Relaxed point defects in LiSiAsTe (Pca21)

Each is one defect in a periodic cell, named by the atoms that it adds and removes. Nearby atoms may have rearranged, and its site needn't be the most stable one. Unless it was free, the lattice is the bulk crystal's, which may come from another functional.

As in place of one Li atom (As17Li15Si16Te16, charge -2), loosely relaxed in r2SCAN:
64
Lattice="0 0 12.6118 -6.7972 -9.3955 6.3059 6.7972 -9.3955 6.3059" pbc="T T T"
Te -0.068 -3.193 2.596
Te -0.171 -6.16 5.456
As -0.543 -0.893 5.517
Li -2.917 -6.177 5.627
Li 0.524 -3.327 5.744
Li 3.944 -5.988 6.026
Si 0.558 -8.408 6.227
Te -3.203 -6.391 8.439
Te 0.242 -3.267 8.551
As -2.922 -10.427 8.653
As 0.426 -8.3 8.659
As 3.818 -10.161 8.77
Te 3.568 -6.026 8.837
Te 0.132 -12.537 8.89
Li -4.09 -12.754 9.03
Li 2.901 -12.595 9.086
Si -0.669 -10.286 9.445
Si -4.066 -8.486 9.356
Li -0.655 -5.925 9.42
Si -0.733 -1.133 9.433
Si 6.06 -10.253 9.454
Si 2.684 -8.248 9.478
Te -2.42 -3.737 10.873
Te -3.498 -12.614 11.812
As -0.489 -10.32 11.832
As -3.906 -8.417 11.781
As -0.672 -1.056 11.84
Te -0.135 -15.562 11.893
As 2.889 -8.303 11.858
Te 3.276 -12.575 11.962
Li 0.488 -12.72 12.058
Te -0.355 -6.22 12.173
Li 0.275 -3.417 12.416
Si 0.513 -17.867 12.539
Si -2.756 -10.363 12.543
Li 4.134 -5.936 12.489
Li -3.376 -5.827 12.483
Si 4.003 -10.271 12.564
Si 0.658 -8.42 12.667
Li 2.758 -12.975 14.92
Te 0.003 -12.701 14.925
As -2.903 -10.407 14.941
As 0.463 -17.788 14.955
As 3.804 -10.38 14.953
As 0.487 -8.515 15.036
Te -3.489 -6.201 15.249
Te 3.512 -6.142 15.191
Li -0.722 -6.18 15.265
Li -3.951 -12.738 15.648
Si -4.154 -8.554 15.737
Li -0.521 -15.395 15.759
Si -0.655 -10.459 15.78
Si 2.738 -8.425 15.789
As -4.016 -8.557 18.109
As -0.49 -10.496 18.184
As 2.847 -8.365 18.177
Te -3.705 -12.686 18.38
Te 0.098 -15.435 18.462
Si 0.647 -17.812 18.907
As 2.635 -12.317 18.896
Si -2.782 -10.421 18.873
Si 3.844 -10.373 18.998
As 0.405 -17.951 21.293
Li -0.46 -15.454 21.713

As in place of one Li atom (As17Li15Si16Te16, charge +1, atomic moments summing to 0.5 μB), loosely relaxed in r2SCAN:
64
Lattice="0 0 12.6118 -6.7972 -9.3955 6.3059 6.7972 -9.3955 6.3059" pbc="T T T"
Te 0.089 -3.224 2.305
Si -0.672 -0.985 3.035
Te 0.009 -6.105 5.429
As -0.518 -1.037 5.433
Li -2.736 -6.107 5.79
Li 4.046 -6.084 5.916
Li 0.499 -3.376 6.193
Si 0.694 -8.315 6.251
Te 0.204 -12.519 8.586
As 3.851 -10.407 8.631
As 0.485 -8.315 8.639
Te -3.292 -6.229 8.606
As -2.962 -10.434 8.657
Te 3.576 -6.185 8.71
Te 0.06 -3.313 8.899
Si -0.679 -10.271 9.332
Li -4.096 -12.8 9.397
Li 2.88 -12.779 9.383
Si -4.081 -8.448 9.357
Si 2.757 -8.42 9.363
Li -0.698 -6.034 9.397
Si -0.664 -1.001 9.412
Te -0.058 -15.486 11.746
As -0.48 -10.438 11.731
As -3.901 -8.463 11.751
As 2.91 -8.403 11.755
As -0.478 -0.937 11.797
Te -3.562 -12.664 12.092
Te 3.205 -12.634 12.095
Te -0.246 -6.208 12.085
Li 0.642 -3.359 12.087
Li 4.074 -6.058 12.415
Si 0.61 -17.74 12.532
Si -2.734 -10.369 12.516
Si 4.042 -10.339 12.536
Si -6.143 -8.519 12.531
Si 0.655 -8.479 12.52
Li -2.987 -6.132 12.537
Li 0.495 -12.795 12.581
As 0.447 -17.79 14.941
As -2.889 -10.358 14.912
As 3.898 -10.327 14.924
As 0.512 -8.467 14.917
Te 3.48 -6.126 15.111
Li 2.953 -12.777 15.209
Li -0.536 -6.066 15.246
Li -3.969 -12.753 15.304
Te 0.173 -12.661 15.297
Te -3.302 -6.153 15.252
Si -0.648 -10.367 15.679
Si -4.062 -8.464 15.718
Si 2.756 -8.414 15.699
Li -0.586 -15.457 15.765
Te -3.411 -12.721 18.092
Te 3.444 -12.71 18.084
As -0.63 -10.154 18.088
As -3.928 -8.493 18.107
As 2.928 -8.476 18.089
Te 0.039 -15.523 18.45
As 0.621 -12.318 18.518
Si -2.881 -10.456 18.878
Si 4.07 -10.402 18.855
As 0.506 -17.918 21.224
Li -0.535 -15.523 21.524

As in place of one Li atom (As17Li15Si16Te16, charge -1, atomic moments summing to 0.5 μB), loosely relaxed in r2SCAN:
64
Lattice="0 0 12.6118 -6.7972 -9.3955 6.3059 6.7972 -9.3955 6.3059" pbc="T T T"
Te 0.022 -3.21 2.619
As 2.833 -8.029 5.524
Te -0.252 -6.061 5.456
As -0.557 -0.941 5.485
Li -2.953 -6.142 5.685
Li 0.567 -3.33 5.789
Si 0.539 -8.27 6.211
Li 4.077 -5.844 6.38
Te -3.299 -6.301 8.509
Te 0.208 -12.508 8.621
As -2.915 -10.414 8.637
As 3.83 -10.307 8.611
Te 0.141 -3.264 8.611
As 0.42 -8.285 8.652
Li -4.004 -12.793 9.061
Te 3.618 -6.143 9.056
Si -4.07 -8.479 9.343
Li 2.824 -12.647 9.376
Si -0.643 -10.318 9.364
Si 6.065 -10.298 9.404
Si 2.674 -8.42 9.436
Li -0.721 -5.902 9.436
Si -0.693 -1.059 9.417
Te -2.551 -3.984 11.597
As -3.944 -8.574 11.748
Te -0.173 -15.548 11.787
Te -3.48 -12.722 11.828
As -0.491 -10.442 11.767
As 2.874 -8.47 11.821
As -0.66 -0.96 11.828
Te 3.231 -12.659 12.074
Li 4.126 -6.052 12.098
Te -0.222 -6.296 12.165
Li 0.489 -12.802 12.338
Si 0.537 -17.808 12.512
Si -2.748 -10.464 12.522
Li 0.28 -3.341 12.466
Si 4.007 -10.377 12.613
Si 0.656 -8.554 12.621
Li -3.09 -6.344 12.581
As 0.46 -17.804 14.928
As -2.923 -10.405 14.92
Te 3.471 -6.149 14.872
As 3.832 -10.37 15.014
As 0.489 -8.528 14.997
Te 0 -12.707 15.055
Te -3.443 -6.176 15.243
Li -0.667 -6.158 15.221
Li 2.773 -12.892 15.444
Li -4.019 -12.733 15.612
Si -4.142 -8.518 15.708
Si 2.754 -8.348 15.742
Li -0.427 -15.444 15.77
Si -0.686 -10.428 15.771
As -4.006 -8.514 18.083
As -0.529 -10.339 18.152
Te -3.681 -12.649 18.348
As 2.36 -11.754 18.262
Te 0.133 -15.454 18.447
Si 3.853 -10.046 18.838
Si 0.62 -17.841 18.87
Si -2.804 -10.39 18.861
As 0.417 -17.903 21.255
Li -0.545 -15.375 21.542

As in place of one Si atom (As17Li16Si15Te16, charge +1), loosely relaxed in r2SCAN:
64
Lattice="0 0 12.6118 -6.7972 -9.3955 6.3059 6.7972 -9.3955 6.3059" pbc="T T T"
Te 0.126 -3.231 2.456
Si -0.675 -0.987 3.1
As -0.495 -0.994 5.493
Te -0.106 -6.125 5.63
Li 0.675 -3.354 5.964
Li 3.887 -6.091 6.11
Li -2.807 -5.975 6.067
As -6.107 -8.482 6.248
Si 0.646 -8.394 6.248
As -2.928 -10.374 8.647
As 3.872 -10.327 8.629
As 0.461 -8.446 8.64
Te 0.09 -12.658 8.67
Te 0.119 -3.208 8.704
Te -3.308 -6.156 8.777
Te 3.393 -6.107 8.805
Li -3.962 -12.759 9.182
Li 2.783 -12.68 9.174
Li -0.56 -6.035 9.163
Si -0.688 -0.962 9.332
Si -0.655 -10.403 9.377
Si -4.033 -8.421 9.432
Si 2.711 -8.406 9.398
As -0.539 -1.086 11.74
As -0.452 -10.368 11.776
As -3.874 -8.49 11.82
As 2.92 -8.408 11.78
Te -3.383 -12.699 11.894
Te 3.283 -12.632 11.895
Te -0.174 -6.161 11.939
Te -0.181 -15.53 12.029
Li 4.069 -6.058 12.318
Li 0.616 -3.451 12.336
Li 0.617 -12.659 12.447
Li -2.885 -6.097 12.416
Si -2.698 -10.413 12.54
Si 4.036 -10.362 12.534
Si 0.661 -8.405 12.533
As -2.901 -10.378 14.925
As 3.852 -10.345 14.917
As 0.481 -8.405 14.93
As 0.47 -17.788 15.036
Te -3.345 -6.134 15.134
Te 3.539 -6.141 15.057
Li -0.672 -15.37 15.228
Te 0.144 -12.625 15.168
Li -3.998 -12.694 15.537
Li 2.876 -12.723 15.475
Li -0.6 -6.027 15.49
Si -0.654 -10.341 15.702
Si -4.055 -8.436 15.658
Si 2.735 -8.394 15.682
Te -0.038 -15.599 18.089
As -0.485 -10.329 18.093
As -3.791 -8.413 18.062
As 2.893 -8.417 18.077
Te -3.479 -12.65 18.235
Te 3.388 -12.635 18.214
Li 0.591 -12.741 18.515
Si 0.659 -17.841 18.849
Si -2.727 -10.39 18.873
Si 4.021 -10.341 18.858
As 0.468 -17.789 21.256
Li -0.567 -15.405 21.895

Li in place of one Te atom (As16Li17Si16Te15, charge +1), loosely relaxed in r2SCAN:
64
Lattice="0 0 12.6118 -6.7972 -9.3955 6.3059 6.7972 -9.3955 6.3059" pbc="T T T"
Te -0.12 -3.359 2.389
Si -0.722 -1.065 3.082
As -0.553 -0.999 5.48
Te -0.163 -6.163 5.837
Li -2.921 -6.113 5.767
Li 3.798 -6.028 5.945
Li 0.658 -3.348 6.057
Si 0.598 -8.504 6.26
As -2.906 -10.352 8.644
As 3.819 -10.36 8.638
As 0.458 -8.509 8.649
Te -3.56 -6.124 8.622
Te 3.361 -6.09 8.716
Li -0.704 -6.201 8.836
Te 0.162 -3.131 8.793
Li -4.158 -12.703 8.91
Te 0.194 -12.674 8.875
Si -4.048 -8.426 9.428
Si 2.705 -8.381 9.387
Li -2.403 -3.693 9.423
Li 2.907 -12.749 9.513
Si -0.669 -10.401 9.457
Li 0.38 -12.819 11.681
Te -0.233 -6.139 11.721
Te -3.481 -12.592 11.757
As -0.524 -10.312 11.848
As -3.918 -8.389 11.819
As 2.856 -8.352 11.781
As -0.576 -0.993 11.784
Te -0.219 -15.584 12.185
Li 0.531 -3.397 12.254
Te 3.083 -12.608 12.356
Li 3.988 -6.067 12.525
Li -2.883 -5.946 12.501
Si 0.61 -17.894 12.589
Si -2.786 -10.354 12.564
Si 3.987 -10.285 12.564
Si 0.595 -8.323 12.552
As -2.82 -10.418 14.944
As 3.861 -10.235 14.945
As 0.5 -17.98 14.966
As 0.418 -8.303 14.956
Li 1.736 -12.101 15.147
Te -3.278 -6.167 15.224
Te 3.543 -6.065 15.242
Li -0.694 -15.712 15.251
Si -0.457 -10.505 15.547
Li -3.956 -12.717 15.723
Si 6.115 -10.244 15.696
Si -4.044 -8.501 15.677
Si 2.672 -8.324 15.709
Li -0.586 -6.045 15.762
Te 3.056 -12.615 18.028
As -0.532 -10.392 18.013
Te -0.208 -15.556 18.063
As -3.961 -8.51 18.067
As 2.835 -8.435 18.103
Te -3.505 -12.685 18.405
Si 0.594 -17.794 18.801
Li 0.372 -12.781 18.79
Si 3.944 -10.392 18.832
Si -2.737 -10.364 18.864
As 0.491 -17.738 21.216
Li -0.563 -15.425 22.048

Li in place of one Te atom (As16Li17Si16Te15, charge -1), relaxed in r2SCAN:
64
Lattice="0 0 12.6118 -6.7972 -9.3955 6.3059 6.7972 -9.3955 6.3059" pbc="T T T"
Te 0.112 -3.337 2.319
Si -0.687 -1.141 3.121
Te -0.098 -6.087 5.534
As -0.655 -1.398 5.504
Li -2.853 -6.026 5.73
Li 0.767 -3.498 6.146
Si 0.629 -8.362 6.22
Li 3.781 -5.974 6.374
As -2.923 -10.4 8.643
As 3.874 -10.413 8.605
As 0.506 -8.412 8.633
Te -3.172 -6.344 8.584
Te 0.101 -3.196 8.844
Te 0.211 -12.585 8.932
Li -3.94 -12.846 9.059
Te 3.465 -6.139 9.082
Li -0.535 -6.134 9.297
Si -0.683 -10.303 9.443
Si 2.734 -8.495 9.431
Si -4.066 -8.484 9.464
Li 2.846 -12.718 9.701
Li 0.065 -12.776 11.757
As -0.575 -10.218 11.841
As -4.228 -8.481 11.834
As 2.899 -8.495 11.804
As -0.535 -0.99 11.809
Te -3.33 -12.645 11.867
Te -0.396 -6.128 12.022
Te -0.297 -15.61 12.164
Li 0.665 -3.412 12.197
Li -3.585 -5.929 12.283
Si 0.638 -17.891 12.613
Te 2.784 -12.749 12.554
Si 3.898 -10.511 12.599
Si -2.847 -10.271 12.561
Si 0.631 -8.311 12.591
Te 3.704 -6.151 14.814
As -2.809 -10.311 14.94
As 0.486 -17.977 14.996
As 3.846 -10.304 14.994
As 0.493 -8.304 14.982
Li -0.583 -15.622 15.068
Te -3.469 -6.09 15.153
Li -0.717 -6.017 15.343
Li 4.113 -13.027 15.581
Si -0.453 -10.462 15.58
Li -3.982 -12.566 15.673
Si 6.102 -10.259 15.727
Si -4.104 -8.459 15.678
Si 2.775 -8.288 15.681
Li 1.151 -12.598 15.759
Te 0.482 -14.757 17.355
As -0.537 -10.243 18.038
Te 2.953 -12.435 18.072
As -3.94 -8.401 18.067
As 2.901 -8.28 18.11
Li -1.851 -15.898 18.341
Te -3.351 -12.637 18.328
Si 0.16 -17.919 18.699
Li 0.15 -12.602 18.838
Si 4.002 -10.286 18.81
Si -2.756 -10.287 18.854
As 0.466 -17.835 21.16
Li -0.495 -15.5 22.02

Li in place of one As atom (As15Li17Si16Te16, charge -2), loosely relaxed in r2SCAN:
64
Lattice="0 0 12.6118 -6.7972 -9.3955 6.3059 6.7972 -9.3955 6.3059" pbc="T T T"
Te 0.328 -2.593 2.422
Te -0.153 -6.166 5.543
Li 0.431 -3.047 5.821
Li 3.915 -6.028 5.968
Li -2.882 -6.213 6.083
Si 0.607 -8.427 6.221
Si -6.047 -8.846 6.47
Li 5.084 -8.101 7.695
As -2.844 -10.538 8.634
As 3.969 -10.258 8.602
As 0.338 -8.33 8.618
Te 0.031 -3.292 8.599
Si -6.48 -9.361 8.821
Te -3.631 -6.359 8.781
Te 3.533 -6.189 8.821
Te 0.293 -12.648 8.941
Li -3.979 -12.783 9.296
Si 2.615 -8.484 9.295
Li 3.006 -12.504 9.367
Si -0.628 -10.359 9.385
Si -4.255 -8.737 9.381
Li -0.927 -5.959 9.404
Si -0.682 -1.024 9.373
As 6.264 -10.127 11.608
As 2.85 -8.419 11.712
As -0.592 -1.147 11.74
As -0.502 -10.321 11.779
As -3.918 -8.496 11.788
Te -3.539 -12.661 12.018
Li 0.655 -12.699 12.094
Te 3.433 -12.612 12.072
Te -0.272 -6.106 12.132
Te -0.086 -15.842 12.37
Li 4.072 -6.1 12.401
Li 0.713 -3.339 12.433
Si 4.156 -10.247 12.537
Li -3.069 -6.058 12.464
Si -2.742 -10.371 12.564
Si 0.634 -8.394 12.555
Te 0.076 -12.661 14.892
As -2.858 -10.367 14.942
As 3.871 -10.28 14.912
As 0.494 -8.447 14.953
Li 2.84 -12.697 15.17
Te -3.424 -6.13 15.236
Te 3.611 -6.119 15.193
Li -4.026 -12.761 15.265
Li -0.651 -6.102 15.343
Li -0.035 -15.565 15.48
Si -0.605 -10.428 15.7
Si 2.747 -8.389 15.734
Si -4.035 -8.488 15.752
Te 3.211 -12.724 18.008
Te -3.414 -12.765 18.052
As -0.433 -10.451 18.105
As -3.867 -8.609 18.108
As 2.882 -8.504 18.112
Te -0.027 -15.535 18.265
Li 0.628 -12.85 18.825
Si -2.697 -10.52 18.844
Si 3.928 -10.5 18.882
Si 0.633 -17.851 18.956
As 0.507 -17.855 21.349
Li -0.455 -15.521 22.192

Li in place of one As atom (As15Li17Si16Te16, charge -4), loosely relaxed in r2SCAN:
64
Lattice="0 0 12.6118 -6.7972 -9.3955 6.3059 6.7972 -9.3955 6.3059" pbc="T T T"
Te -0.108 -3.335 2.618
Si -0.468 -0.787 3.002
As -0.45 -0.887 5.425
Te -0.242 -6.26 5.704
Li 0.598 -3.304 5.766
Li 3.879 -5.937 6.048
Si 0.647 -8.514 6.275
Si -6.031 -8.556 6.379
Li -2.9 -6.179 6.561
Li 5.485 -7.767 7.945
As 3.959 -10.24 8.629
Te 0.243 -3.239 8.633
As -2.894 -9.874 8.665
Si -5.729 -8.66 8.672
As 0.47 -8.472 8.665
Te 0.419 -12.677 8.905
Te 3.585 -6.106 8.875
Li -4.12 -12.169 8.984
Li -0.728 -6.041 9.131
Te -3.375 -5.823 9.137
Li 3.242 -12.752 9.195
Si -0.71 -10.449 9.333
Si 2.711 -8.389 9.39
Si -0.606 -1.032 9.403
As -3.934 -8.632 11.581
Te -3.436 -12.672 11.728
As -0.551 -10.387 11.767
As 2.891 -8.468 11.787
As -0.464 -1.012 11.795
Li -2.875 -6.303 11.942
Te -0.054 -6.188 11.894
Te -0.184 -15.681 11.952
Te 3.376 -12.673 11.954
Li 0.572 -12.791 12.1
Li 3.949 -6.074 12.366
Si 4.122 -10.372 12.504
Si 0.628 -8.482 12.535
Si -2.817 -10.366 12.571
Si -5.993 -8.477 12.61
Li 0.471 -3.374 12.572
Te 0.04 -12.703 14.948
As 3.939 -10.365 14.902
Te -3.254 -6.235 14.865
As -2.896 -10.445 14.979
As 0.509 -8.495 14.95
Te 3.421 -6.132 15.112
Li 2.793 -12.679 15.255
Li -0.609 -6.149 15.577
Li -3.951 -12.744 15.749
Si -0.641 -10.45 15.7
Si -4.012 -8.461 15.681
Si 2.779 -8.443 15.69
Li 0.807 -15.54 15.846
Te 3.356 -12.565 18.113
As -0.466 -10.478 18.103
As -3.837 -8.453 18.05
As 2.899 -8.402 18.091
Te -0.119 -15.581 18.422
Te -3.584 -12.635 18.458
Li 0.725 -12.824 18.812
Si 4.061 -10.329 18.863
Si -2.687 -10.331 19.005
As 0.509 -17.866 21.302
Li -0.563 -15.417 21.69

Li in place of one As atom (As15Li17Si16Te16, charge -1, atomic moments summing to 0.4 μB), loosely relaxed in r2SCAN:
64
Lattice="0 0 12.6118 -6.7972 -9.3955 6.3059 6.7972 -9.3955 6.3059" pbc="T T T"
Te 0.342 -2.744 2.415
As -0.471 -0.706 5.25
Te -0.17 -6.168 5.562
Li 0.431 -3.105 5.702
Li 3.873 -6.01 5.939
Li -2.912 -6.242 6.071
Si 0.61 -8.427 6.219
Si -6.155 -8.883 6.484
Li 5.059 -8.042 7.665
Te 0.02 -3.289 8.541
As 4.052 -10.217 8.584
As 0.361 -8.333 8.616
As -2.847 -10.555 8.661
Te -3.696 -6.401 8.775
Te 3.541 -6.171 8.814
Si -6.476 -9.57 8.89
Te 0.32 -12.62 8.968
Li -3.93 -12.818 9.33
Li 3.065 -12.489 9.325
Si 2.639 -8.46 9.297
Si -0.689 -1.043 9.346
Si -0.625 -10.343 9.407
Li -0.954 -5.961 9.379
Si -4.259 -8.77 9.464
As 2.854 -8.386 11.709
As -0.612 -1.204 11.719
As -0.504 -10.305 11.798
As -3.873 -8.46 11.832
Te -3.535 -12.64 12.045
Te 3.486 -12.609 12.025
Li 0.699 -12.642 12.066
Te -0.273 -6.103 12.113
Te -0.124 -15.871 12.369
Li 4.06 -6.084 12.429
Li 0.736 -3.4 12.392
Si 4.152 -10.231 12.473
Li -3.047 -6.019 12.535
Si -2.736 -10.359 12.608
Si 0.635 -8.383 12.563
Te 0.092 -12.611 14.853
As 3.881 -10.272 14.86
As -2.867 -10.367 14.986
As 0.495 -8.428 14.959
Li -4.039 -12.763 15.246
Li 2.849 -12.683 15.163
Te 3.618 -6.115 15.206
Te -3.439 -6.144 15.307
Li -0.661 -6.099 15.356
Li 0.038 -15.392 15.462
Si -0.609 -10.404 15.717
Si 2.752 -8.386 15.719
Si -4.072 -8.501 15.797
Te -3.396 -12.771 18.046
Te 3.161 -12.728 18.019
As -0.451 -10.443 18.122
As 2.883 -8.512 18.099
As -3.942 -8.639 18.18
Te -0.048 -15.534 18.257
Li 0.574 -12.839 18.847
Si -2.715 -10.532 18.868
Si 3.924 -10.514 18.856
Si 0.674 -17.812 18.957
As 0.487 -17.863 21.348
Li -0.442 -15.499 22.163

Li in place of one As atom (As15Li17Si16Te16, charge -3, atomic moments summing to 0.4 μB), loosely relaxed in r2SCAN:
64
Lattice="0 0 12.6118 -6.7972 -9.3955 6.3059 6.7972 -9.3955 6.3059" pbc="T T T"
Te 0.092 -3.341 2.651
Si -0.324 -0.876 3.093
Te -0.187 -6.236 5.541
As -0.493 -0.982 5.5
Li 0.705 -3.356 5.746
Li 3.839 -6.075 6.123
Si 0.606 -8.477 6.252
Li -2.822 -5.949 6.403
Si -5.973 -8.692 6.471
As -3.136 -10.16 8.589
As 4.111 -10.137 8.632
As 0.416 -8.54 8.646
Te 0.349 -3.108 8.588
Te 0.053 -12.765 8.797
Si -5.378 -8.852 8.78
Te 3.122 -6.072 8.794
Li 2.87 -12.591 8.887
Li -3.901 -12.646 9.006
Te -3.013 -5.739 9.027
Li -0.343 -5.902 9.153
Si -0.855 -10.443 9.323
Si -0.632 -0.964 9.337
Si 2.662 -8.438 9.398
As -4.053 -8.672 11.52
Te 3.205 -12.676 11.693
As -0.582 -10.339 11.736
As -0.48 -1.03 11.732
Te -3.312 -12.726 11.842
As 2.896 -8.485 11.781
Li -2.847 -6.369 11.751
Te -0.054 -6.135 11.976
Li 0.467 -12.711 12.289
Li 3.966 -6.059 12.358
Si 4.031 -10.472 12.478
Si -2.834 -10.345 12.544
Si 0.632 -8.444 12.508
Te -0.186 -15.742 12.612
Si -6.112 -8.467 12.565
Li 0.54 -3.337 12.561
Te -3.383 -6.168 14.76
As 3.888 -10.45 14.901
As -2.887 -10.333 14.939
As 0.511 -8.407 14.914
Li -1.238 -16.844 15.127
Te 0.097 -12.604 15.082
Te 3.685 -6.234 15.129
Li 1.262 -15.626 15.381
Li -0.727 -6.08 15.389
Li -3.811 -12.637 15.581
Si -4.067 -8.386 15.629
Li 2.837 -12.714 15.736
Si -0.642 -10.334 15.701
Si 2.772 -8.483 15.665
Te -0.205 -15.718 17.844
As -3.858 -8.403 18.008
As -0.516 -10.42 18.097
As 2.862 -8.428 18.067
Te -3.569 -12.641 18.258
Te 3.256 -12.579 18.502
Li 0.436 -12.9 18.628
Si -2.774 -10.342 18.886
Si 4.09 -10.287 18.871
As 0.441 -17.731 21.286
Li -0.504 -15.417 22.399

Li in place of one Si atom (As16Li17Si15Te16, charge -3), loosely relaxed in r2SCAN:
64
Lattice="0 0 12.6118 -6.7972 -9.3955 6.3059 6.7972 -9.3955 6.3059" pbc="T T T"
Te 0.148 -3.288 2.62
Si -0.624 -0.948 3.165
Te -0.297 -6.217 5.649
As -0.511 -0.964 5.551
Li 0.605 -3.386 5.771
Li 4.324 -6.042 5.917
Si 0.66 -8.423 6.223
Li -3.228 -6.115 6.164
As 3.928 -10.39 8.61
As -2.902 -10.266 8.569
As 0.549 -8.396 8.626
Te 0.165 -3.294 8.571
Te 3.547 -6.161 8.688
Te -0.003 -12.596 8.838
Te -3.282 -6.158 8.956
Li -3.86 -12.681 9.07
Li 2.756 -12.731 9.084
Li -0.527 -6.007 9.157
Si -0.685 -10.277 9.376
Si -4.179 -8.454 9.422
Si 2.816 -8.425 9.367
Si -0.708 -1.111 9.422
As -0.583 -1.07 11.738
Te 3.268 -12.601 11.841
As -0.491 -10.23 11.763
As -3.91 -8.461 11.809
As 2.946 -8.378 11.78
Te -3.425 -12.628 11.859
Te -0.032 -6.046 11.923
Li 0.505 -12.611 12.089
Li -2.832 -6.038 12.067
Te 0.21 -15.226 12.201
Li 0.515 -17.791 12.416
Si 4.034 -10.365 12.536
Si 0.69 -8.327 12.546
Li 4.044 -6.019 12.509
Li 0.64 -3.213 12.517
Si -2.735 -10.359 12.551
As 0.486 -17.965 14.891
Te 0.081 -12.529 14.924
As 3.843 -10.431 14.916
As -2.869 -10.336 14.933
As 0.528 -8.326 14.947
Te -3.411 -6.159 14.926
Li -0.433 -15.571 15.143
Te 3.714 -6.202 15.252
Li -0.752 -6.008 15.532
Li 2.694 -12.797 15.613
Li -3.946 -12.737 15.565
Si -0.612 -10.299 15.7
Si 2.785 -8.459 15.73
Si -4.035 -8.447 15.737
As -3.908 -8.5 18.039
Te -0.146 -15.591 18.099
As -0.41 -10.401 18.089
As 2.929 -8.465 18.116
Te -3.436 -12.653 18.285
Te 3.002 -12.695 18.365
Li 0.295 -12.838 18.745
Si 4.036 -10.479 18.792
Si -2.694 -10.283 18.769
Si 0.635 -17.815 18.905
As 0.474 -17.918 21.297
Li -0.324 -15.544 22.231

Li in place of one Si atom (As16Li17Si15Te16, charge -2, atomic moments summing to 0.5 μB), relaxed in r2SCAN:
64
Lattice="0 0 12.6118 -6.7972 -9.3955 6.3059 6.7972 -9.3955 6.3059" pbc="T T T"
Te 0.18 -3.298 2.622
Si -0.611 -0.983 3.165
As -0.501 -0.976 5.55
Te -0.264 -6.197 5.657
Li 0.63 -3.394 5.771
Li 4.273 -6.088 5.861
Si 0.657 -8.418 6.231
Li -3.137 -6.024 6.202
As -6.233 -8.631 8.539
As 3.947 -10.386 8.608
As -2.888 -10.264 8.611
As 0.56 -8.393 8.633
Te 0.175 -3.3 8.557
Te 3.581 -6.174 8.657
Te -0.015 -12.603 8.84
Li 2.746 -12.714 9.045
Te -3.278 -6.137 8.971
Li -3.829 -12.69 9.097
Li -0.515 -6.003 9.159
Si -0.661 -10.279 9.393
Si 2.83 -8.425 9.363
Si -0.722 -1.136 9.41
Si -4.129 -8.433 9.463
As -0.593 -1.116 11.727
Te 3.283 -12.606 11.806
As -0.485 -10.229 11.781
As -3.9 -8.448 11.844
As 2.954 -8.381 11.775
Te -3.398 -12.636 11.894
Te -0.046 -6.045 11.934
Li 0.545 -12.583 12.099
Li -2.836 -6.008 12.067
Te 0.199 -15.214 12.181
Li 0.398 -17.775 12.361
Si 4.033 -10.371 12.532
Si 0.695 -8.323 12.55
Li 4.066 -6.027 12.488
Li 0.623 -3.253 12.51
Si -2.73 -10.357 12.574
Te 0.07 -12.53 14.948
As 3.832 -10.451 14.91
Li -0.396 -15.575 15.026
As -2.884 -10.338 14.962
As 0.526 -8.328 14.95
Te -3.454 -6.164 14.959
Te 3.716 -6.207 15.244
Li -0.768 -6.014 15.539
Li -3.934 -12.762 15.557
Li 2.681 -12.787 15.653
Si -0.625 -10.289 15.709
Si 2.783 -8.469 15.719
Si -4.081 -8.446 15.747
Te -0.121 -15.622 18.021
As -0.47 -10.369 18.104
As 2.919 -8.488 18.105
As -3.899 -8.397 18.084
Te -3.458 -12.63 18.297
Te 2.961 -12.698 18.402
Li 0.229 -12.83 18.723
Si 4.029 -10.49 18.794
Si -2.749 -10.268 18.815
Si 0.636 -17.824 18.905
As 0.441 -17.928 21.302
Li -0.325 -15.525 22.189

Si in place of one Te atom (As16Li16Si17Te15, charge -2), loosely relaxed in r2SCAN:
64
Lattice="0 0 12.6118 -6.7972 -9.3955 6.3059 6.7972 -9.3955 6.3059" pbc="T T T"
Te 0.022 -3.295 2.424
Si -0.671 -1.014 3.076
As -0.514 -1.018 5.48
Te -0.108 -6.061 5.577
Li -2.841 -6.039 5.965
Li 0.703 -3.347 6.121
Si 0.621 -8.343 6.247
Li 4.002 -5.975 6.197
Te 0.151 -12.59 8.575
As 3.864 -10.376 8.622
As -2.871 -10.31 8.623
As 0.495 -8.373 8.652
Te -3.344 -6.115 8.759
Li -3.993 -12.72 8.923
Te 3.654 -6.168 8.924
Te 0.398 -3.192 8.862
Li -0.607 -5.948 9.235
Li 2.76 -12.72 9.34
Si -0.614 -10.367 9.38
Si -4.031 -8.413 9.409
Si 2.744 -8.43 9.413
Si -0.632 -0.994 9.39
Te -3.446 -12.68 11.723
As -0.441 -10.427 11.788
As -3.887 -8.524 11.803
As 2.915 -8.439 11.804
As -0.528 -0.956 11.787
Te -0.079 -15.536 11.977
Te -0.226 -6.201 12.004
Li 4.17 -6.031 12.018
Te 3.091 -12.634 12.071
Li 0.496 -3.356 12.25
Li -3.026 -6.065 12.368
Si 0.678 -17.845 12.528
Si -2.707 -10.444 12.545
Si 4.029 -10.389 12.576
Si 0.659 -8.458 12.573
Li 0.374 -12.708 12.965
As 0.52 -17.885 14.924
As -2.846 -10.299 14.911
As 0.506 -8.556 14.946
Te 3.537 -6.189 14.931
As 3.884 -10.414 14.969
Li -0.28 -15.373 15.089
Te -3.359 -6.083 15.128
Li -0.607 -6.188 15.42
Si -0.347 -12.831 15.473
Li 2.321 -12.697 15.466
Si -0.563 -10.652 15.62
Si -4.104 -8.405 15.623
Li -3.32 -12.727 15.718
Si 2.758 -8.422 15.682
Te 0.104 -15.561 18.009
As -0.466 -10.263 18.022
As -3.891 -8.44 18.025
Te 3.292 -12.601 18.128
As 2.899 -8.361 18.098
Li 0.465 -12.662 18.337
Te -3.544 -12.628 18.481
Si 0.644 -17.84 18.834
Si -2.682 -10.32 18.838
Si 4.007 -10.341 18.836
As 0.408 -17.783 21.24
Li -0.587 -15.327 21.859
